Relaxed structures: P4/nmm AgLaOS(102) on P43212 Cu2S(101)

1 cell of AgLaOS(102) on 1 of Cu2S(101), with [010] along [010]; the film is strained by −2.1% and −2.6% in the plane and +2.4% along its normal. The learned potential PET-MAD placed the film on the substrate, for up to three pairs of terminations. DFT then relaxed up to 6 Å on each side of the interface, with the rest of the substrate held and the rest of the film rigid, and the same atoms of each slab alone.

The interface (12 Ag, 48 Cu, 12 La, 12 O and 36 S atoms), relaxed in r2SCAN+rVV10:
120
Lattice="3.9683 0 0 0 11.8035 0 0 0 53.76" pbc="T T F"
S 2.312 8.39 6.846
Cu 0.335 9.281 7.235
S 0.281 11.798 7.833
Cu 2.308 10.469 8.021
Cu 2.368 1.155 8.146
Cu 3.381 7.188 8.288
S 1.907 3.257 8.619
Cu 3.878 4.151 9.111
Cu 1.49 8.325 9.383
Cu 0.446 1.541 9.683
Cu 0.301 10.56 9.772
S 0.519 6.276 9.888
Cu 2.539 5.673 10.742
Cu 2.267 3.015 10.842
S 2.293 9.864 10.84
Cu 3.635 7.995 11.243
Cu 1.633 0.177 11.541
S 3.648 1.327 11.786
S 1.974 4.513 12.61
Cu 0.005 5.604 12.924
Cu 1.332 9.548 12.925
Cu 0.652 2.766 13.239
S 0.01 7.798 13.545
Cu 3.963 11.735 13.564
Cu 1.979 7.152 14.478
S 1.994 11.089 14.498
Cu 2.636 4.317 14.803
Cu 1.99 1.479 15.118
Cu 3.316 9.338 15.118
S 3.958 2.57 15.432
S 1.974 5.847 16.348
Cu 0.005 6.938 16.661
Cu 1.332 10.882 16.662
Cu 0.652 4.1 16.976
Cu 3.963 1.265 17.301
S 0.01 9.132 17.282
S 1.994 0.62 18.235
Cu 1.979 8.486 18.215
Cu 2.636 5.651 18.541
Cu 1.99 2.813 18.856
Cu 3.316 10.672 18.855
S 3.958 3.904 19.169
S 1.974 7.182 20.085
Cu 1.332 0.413 20.399
Cu 0.005 8.272 20.399
Cu 0.652 5.434 20.714
Cu 3.963 2.599 21.039
S 0.01 10.466 21.019
S 1.994 1.954 21.972
Cu 1.979 9.82 21.953
Cu 2.636 6.985 22.278
Cu 3.316 0.203 22.592
Cu 1.99 4.147 22.593
S 3.958 5.238 22.907
S 1.755 8.39 23.834
Cu 3.702 9.49 24.016
Cu 1.686 1.698 24.28
S 0.313 11.67 24.6
Cu 0.326 6.731 24.696
Cu 0.592 4.104 24.763
S 2.544 3.428 25.534
Cu 2.283 11.012 25.656
Cu 2.515 8.338 26.044
Cu 3.608 1.392 26.094
Cu 1.761 5.423 26.619
S 3.781 6.506 26.886
Cu 1.467 2.736 27.267
Cu 0.16 10.997 27.458
S 2.127 9.923 27.673
Cu 0.551 8.237 28.053
S 0.213 1.326 28.356
Ag 3.228 4.203 28.58
Cu 2.222 1.689 29.38
O 0.471 8.344 30.006
S 0.578 5.112 30.474
La 0.463 10.649 30.836
La 2.482 7.437 30.897
Ag 2.447 3.607 31.352
S 2.423 1.127 31.499
O 2.447 9.644 31.563
Ag 0.434 4.887 33.037
O 0.453 10.892 33.156
S 0.458 7.594 33.439
La 0.451 1.385 33.868
La 2.439 9.994 33.998
S 2.444 3.787 34.35
Ag 2.432 6.329 34.648
O 2.435 0.406 34.719
O 0.452 1.773 36.213
Ag 0.453 7.65 36.2
S 0.453 10.244 36.57
La 0.453 4.01 36.943
La 2.435 0.834 37.041
S 2.437 6.396 37.423
O 2.437 3.076 37.774
Ag 2.437 8.982 37.773
O 0.452 4.413 39.299
Ag 0.453 10.29 39.285
S 0.453 1.08 39.655
La 0.453 6.65 40.028
La 2.435 3.474 40.127
S 2.437 9.036 40.508
O 2.437 5.715 40.859
Ag 2.437 11.622 40.859
Ag 0.451 1.175 42.35
O 0.452 7.058 42.382
S 0.454 3.751 42.721
La 0.452 9.323 43.029
La 2.433 6.113 43.2
S 2.438 11.685 43.563
O 2.437 8.384 43.884
Ag 2.436 2.444 43.953
Ag 0.452 3.697 45.406
O 0.452 9.747 45.389
S 0.453 6.47 46.042
La 0.454 0.139 46.199
La 2.436 8.806 46.159
S 2.439 2.513 46.659
Ag 2.435 5.088 46.762
O 2.439 11.007 46.959

The strained slab of P4/nmm AgLaOS(102) alone (12 Ag, 12 La, 12 O and 12 S atoms), relaxed in r2SCAN+rVV10:
48
Lattice="3.9683 0 0 0 11.8035 0 0 0 30.24" pbc="T T F"
O 0.432 8.308 6.66
Ag 0.433 2.418 6.904
S 0.433 4.992 7.012
La 2.417 7.357 7.422
La 0.432 10.5 7.48
S 2.417 1.043 7.641
Ag 2.417 3.801 8.23
O 2.416 9.557 8.24
Ag 0.432 5.057 9.685
O 0.432 10.918 9.758
S 0.432 7.624 10.087
La 0.431 1.391 10.44
La 2.416 9.981 10.608
S 2.416 3.755 10.945
O 2.416 0.442 11.27
Ag 2.416 6.325 11.288
O 0.431 1.785 12.796
Ag 0.432 7.662 12.783
S 0.432 10.256 13.152
La 0.432 4.022 13.525
La 2.414 0.846 13.624
S 2.416 6.408 14.006
O 2.416 3.087 14.357
Ag 2.416 8.994 14.356
O 0.431 4.425 15.881
Ag 0.432 10.302 15.868
S 0.432 1.092 16.238
La 0.432 6.662 16.611
La 2.414 3.486 16.709
S 2.416 9.047 17.091
O 2.416 5.727 17.442
Ag 2.416 11.634 17.441
Ag 0.43 1.187 18.933
O 0.431 7.07 18.964
S 0.433 3.763 19.304
La 0.431 9.335 19.611
La 2.412 6.124 19.783
S 2.417 11.697 20.146
Ag 2.415 2.456 20.536
O 2.417 8.396 20.467
Ag 0.431 3.709 21.989
O 0.431 9.758 21.971
S 0.432 6.482 22.624
La 2.415 8.817 22.741
La 0.433 0.15 22.782
S 2.418 2.525 23.242
Ag 2.414 5.1 23.345
O 2.418 11.019 23.542
